Relaxed crystal structures

Hg2InNbO6 (R-3), relaxed in r2SCAN:
{"group": "R-3", "cell": {"a": 5.59, "c": 14.214}, "sites": [["Hg", "6c", 0, 0, 0.2539], ["In", "3a", 0, 0, 0], ["Nb", "3b", 0, 0, 0.5], ["O", "18f", 0.0172, 0.4048, 0.2476]]}

Tl3Hg2Nb3O14 (R-3m), relaxed in r2SCAN:
{"group": "R-3m", "cell": {"a": 7.452, "c": 18.249}, "sites": [["Hg", "3a", 0, 0, 0], ["Hg", "3b", 0, 0, 0.5], ["Tl", "9e", 0.5, 0, 0], ["Nb", "9d", 0.5, 0, 0.5], ["O", "6c", 0, 0, 0.387], ["O", "18h", 0.5425, 0.4575, 0.1702], ["O", "18h", 0.174, 0.826, 0.9454]]}

NaTl4Nb3O14 (R-3m), relaxed in r2SCAN:
{"group": "R-3m", "cell": {"a": 7.42, "c": 18.303}, "sites": [["Na", "3a", 0, 0, 0], ["Tl", "3b", 0, 0, 0.5], ["Tl", "9e", 0.5, 0, 0], ["Nb", "9d", 0.5, 0, 0.5], ["O", "6c", 0, 0, 0.3911], ["O", "18h", 0.128, 0.872, 0.1564], ["O", "18h", 0.1482, 0.8518, 0.7235]]}

Tl4AgNb3O14 (R-3m), relaxed in r2SCAN:
{"group": "R-3m", "cell": {"a": 7.416, "c": 18.352}, "sites": [["Ag", "3a", 0, 0, 0], ["Tl", "3b", 0, 0, 0.5], ["Tl", "9e", 0.5, 0, 0], ["Nb", "9d", 0.5, 0, 0.5], ["O", "6c", 0, 0, 0.3911], ["O", "18h", 0.1284, 0.8716, 0.1574], ["O", "18h", 0.1483, 0.8517, 0.7235]]}

NbOsSb (F-43m), relaxed in HSEsol:
{"group": "F-43m", "cell": {"a": 6.132}, "sites": [["Nb", "4a", 0, 0, 0], ["Sb", "4b", 0.5, 0.5, 0.5], ["Os", "4c", 0.25, 0.25, 0.25]]}

NbRuBi (F-43m), relaxed in HSEsol:
{"group": "F-43m", "cell": {"a": 6.19}, "sites": [["Nb", "4a", 0, 0, 0], ["Bi", "4b", 0.5, 0.5, 0.5], ["Ru", "4c", 0.25, 0.25, 0.25]]}

NbRuAs (F-43m), relaxed in HSEsol:
{"group": "F-43m", "cell": {"a": 5.864}, "sites": [["Nb", "4a", 0, 0, 0], ["As", "4b", 0.5, 0.5, 0.5], ["Ru", "4c", 0.25, 0.25, 0.25]]}

NbOsAs (F-43m), relaxed in r2SCAN:
{"group": "F-43m", "cell": {"a": 5.984}, "sites": [["Nb", "4a", 0, 0, 0], ["As", "4b", 0.5, 0.5, 0.5], ["Os", "4c", 0.25, 0.25, 0.25]]}

NbOsSb (Pnma), relaxed in r2SCAN:
{"group": "Pnma", "cell": {"a": 6.683, "b": 4.278, "c": 7.605}, "sites": [["Nb", "4c", 0.0159, 0.25, 0.7089], ["Os", "4c", 0.1255, 0.25, 0.0691], ["Sb", "4c", 0.7398, 0.25, 0.1028]]}

NbOsSb (P-62m), relaxed in r2SCAN:
{"group": "P-62m", "cell": {"a": 6.649, "c": 4.238}, "sites": [["Nb", "3g", 0.5749, 0, 0.5], ["Os", "3f", 0.2428, 0, 0], ["Sb", "1b", 0, 0, 0.5], ["Sb", "2c", "1/3", "2/3", 0]]}
